Relaxed structures: MnGa3

Films of MnGa3 with (100) faces were cut to different thicknesses. Each has the bulk's composition, and bare surfaces. The in-plane lattice was held at the bulk's, and all atoms relaxed.

MnGa3 (P42/mnm), spin-polarized, relaxed in r2SCAN:
{"group": "P4_2/mnm", "cell": {"a": 6.175, "c": 6.785}, "sites": [["Ga", "4c", 0, 0.5, 0], ["Ga", "8j", 0.1642, 0.8358, 0.2429], ["Mn", "4f", 0.142, 0.142, 0]]}

The (100) surface of MnGa3 (P42/mnm), 6.2 Å film, spin-polarized, relaxed in PBEsol (doubtful):
16
Lattice="6.1513 0 0 0 6.7282 0 0 0 18.1044" pbc="T T F"
Mn 2.358 3.364 6.728
Ga 3.891 1.282 6.807
Ga 3.891 5.446 6.807
Ga 0.377 0 7.343
Ga 6.114 3.364 7.252
Mn 3.949 3.364 8.286
Ga 2.012 1.821 8.739
Ga 2.012 4.907 8.739
Ga 5.088 1.543 9.365
Ga 5.088 5.185 9.365
Mn 0.874 0 9.818
Ga 3.452 3.364 10.761
Ga 3.039 0 10.853
Ga 0.815 2.082 11.297
Ga 0.815 4.646 11.297
Mn 5.434 0 11.377

The (100) surface of MnGa3 (P42/mnm), 6.2 Å film, spin-polarized, relaxed in r2SCAN (doubtful):
16
Lattice="6.1747 0 0 0 6.7858 0 0 0 18.1044" pbc="T T F"
Mn 2.202 3.393 6.32
Ga 4.008 1.25 6.783
Ga 5.915 3.393 6.785
Ga 4.008 5.536 6.783
Ga 0.308 0 7.414
Mn 3.917 3.393 8.12
Ga 2.17 1.682 8.772
Ga 2.17 5.104 8.772
Ga 5.258 1.711 9.332
Ga 5.258 5.075 9.332
Mn 0.83 0 9.984
Ga 3.395 3.393 10.69
Ga 2.827 0 11.319
Ga 0.921 2.143 11.322
Ga 0.921 4.643 11.322
Mn 5.289 0 11.784

The (100) surface of MnGa3 (P42/mnm), 9.2 Å film, spin-polarized, relaxed in PBEsol (doubtful):
24
Lattice="6.1513 0 0 0 6.7282 0 0 0 21.18" pbc="T T F"
Mn 2.308 3.364 6.75
Ga 3.872 1.289 6.895
Ga 3.872 5.439 6.895
Ga 6.034 3.364 7.172
Ga 0.208 0 7.345
Mn 3.893 3.364 8.354
Ga 1.88 1.788 8.641
Ga 1.88 4.941 8.641
Ga 5.159 1.69 9.507
Ga 5.159 5.038 9.507
Mn 0.813 0 9.823
Ga 3.076 0 10.59
Ga 3.076 3.364 10.59
Mn 5.338 0 11.357
Ga 0.993 1.69 11.673
Ga 0.993 5.038 11.673
Ga 4.271 1.788 12.539
Ga 4.271 4.941 12.539
Mn 2.259 3.364 12.826
Ga 5.943 0 13.835
Ga 0.117 3.364 14.008
Ga 2.28 1.289 14.285
Ga 2.28 5.439 14.285
Mn 3.844 3.364 14.43

The (100) surface of MnGa3 (P42/mnm), 9.2 Å film, spin-polarized, relaxed in r2SCAN (doubtful):
24
Lattice="6.1747 0 0 0 6.7858 0 0 0 21.18" pbc="T T F"
Mn 2.234 3.393 6.341
Ga 4.031 1.282 6.856
Ga 4.031 5.504 6.856
Ga 5.986 3.393 7.067
Ga 0.166 0 7.381
Mn 3.88 3.393 8.283
Ga 1.979 1.786 8.616
Ga 1.979 5 8.616
Ga 5.186 1.658 9.489
Ga 5.186 5.128 9.489
Mn 0.857 0 9.75
Ga 3.087 0 10.59
Ga 3.087 3.393 10.59
Mn 5.318 0 11.43
Ga 0.989 1.658 11.691
Ga 0.989 5.128 11.691
Ga 4.196 1.786 12.564
Ga 4.196 5 12.564
Mn 2.295 3.393 12.897
Ga 6.008 0 13.799
Ga 0.189 3.393 14.113
Ga 2.144 1.282 14.324
Ga 2.144 5.504 14.324
Mn 3.941 3.393 14.838

The (100) surface of MnGa3 (P42/mnm), 12.3 Å film, spin-polarized, relaxed in PBEsol:
32
Lattice="6.1513 0 0 0 6.7282 0 0 0 24.2556" pbc="T T F"
Mn 2.36 3.364 6.773
Ga 3.92 1.291 6.91
Ga 3.92 5.438 6.91
Ga 6.096 3.364 7.236
Ga 0.224 0 7.385
Mn 3.944 3.364 8.359
Ga 1.921 1.795 8.649
Ga 1.921 4.934 8.649
Ga 5.184 1.672 9.548
Ga 5.184 5.057 9.548
Mn 0.86 0 9.813
Ga 3.111 0 10.557
Ga 3.158 3.364 10.601
Mn 5.327 0 11.442
Ga 1.039 1.674 11.624
Ga 1.039 5.054 11.624
Ga 4.114 1.69 12.632
Ga 4.114 5.039 12.632
Mn 2.251 3.364 12.813
Ga 0.082 0 13.654
Ga 0.035 3.364 13.698
Mn 3.936 3.364 14.443
Ga 2.109 1.693 14.707
Ga 2.109 5.036 14.707
Ga 4.997 1.569 15.606
Ga 4.997 5.159 15.606
Mn 0.869 0 15.897
Ga 3.299 3.364 16.871
Ga 3.02 0 17.019
Ga 0.845 2.074 17.346
Ga 0.845 4.655 17.346
Mn 5.435 0 17.482

The (100) surface of MnGa3 (P42/mnm), 15.4 Å film, spin-polarized, relaxed in PBEsol:
40
Lattice="6.1513 0 0 0 6.7282 0 0 0 27.3312" pbc="T T F"
Mn 2.328 3.364 6.771
Ga 3.894 1.291 6.905
Ga 3.894 5.437 6.905
Ga 6.066 3.364 7.238
Ga 0.193 0 7.385
Mn 3.914 3.364 8.353
Ga 1.898 1.793 8.655
Ga 1.898 4.935 8.655
Ga 5.148 1.667 9.55
Ga 5.148 5.061 9.55
Mn 0.824 0 9.81
Ga 3.073 0 10.576
Ga 3.15 3.364 10.603
Mn 5.283 0 11.451
Ga 1.007 1.662 11.627
Ga 1.007 5.067 11.627
Ga 4.085 1.706 12.658
Ga 4.085 5.022 12.658
Mn 2.221 3.364 12.801
Ga 0 0 13.666
Ga 0 3.364 13.666
Mn 3.93 3.364 14.53
Ga 2.066 1.706 14.673
Ga 2.066 5.022 14.673
Ga 5.144 1.662 15.704
Ga 5.144 5.067 15.704
Mn 0.868 0 15.88
Ga 3.002 3.364 16.728
Ga 3.078 0 16.755
Mn 5.328 0 17.521
Ga 1.003 1.667 17.781
Ga 1.003 5.061 17.781
Ga 4.254 1.793 18.677
Ga 4.254 4.935 18.677
Mn 2.238 3.364 18.978
Ga 5.959 0 19.946
Ga 0.085 3.364 20.093
Ga 2.257 1.291 20.427
Ga 2.257 5.437 20.427
Mn 3.823 3.364 20.56

The (100) surface of MnGa3 (P42/mnm), 15.4 Å film, spin-polarized, relaxed in r2SCAN (doubtful):
40
Lattice="6.1747 0 0 0 6.7858 0 0 0 27.3312" pbc="T T F"
Mn 2.28 3.393 6.345
Ga 4.097 1.287 6.805
Ga 4.097 5.499 6.805
Ga 6.025 3.393 7.058
Ga 0.189 0 7.345
Mn 3.929 3.393 8.292
Ga 2.047 1.74 8.544
Ga 2.047 5.046 8.544
Ga 5.146 1.622 9.497
Ga 5.146 5.164 9.497
Mn 0.869 0 9.735
Ga 3.089 0 10.631
Ga 3.105 3.393 10.571
Mn 5.296 0 11.46
Ga 0.987 1.663 11.607
Ga 0.987 5.123 11.607
Ga 4.099 1.728 12.658
Ga 4.099 5.058 12.658
Mn 2.212 3.393 12.791
Ga 0 0 13.666
Ga 0 3.393 13.666
Mn 3.962 3.393 14.54
Ga 2.076 1.728 14.673
Ga 2.076 5.058 14.673
Ga 5.187 1.663 15.724
Ga 5.187 5.123 15.724
Mn 0.879 0 15.871
Ga 3.086 0 16.7
Ga 3.069 3.393 16.76
Mn 5.306 0 17.596
Ga 1.029 1.622 17.834
Ga 1.029 5.164 17.834
Ga 4.127 1.74 18.787
Ga 4.127 5.046 18.787
Mn 2.246 3.393 19.039
Ga 5.985 0 19.986
Ga 0.149 3.393 20.273
Ga 2.077 1.287 20.526
Ga 2.077 5.499 20.526
Mn 3.895 3.393 20.986
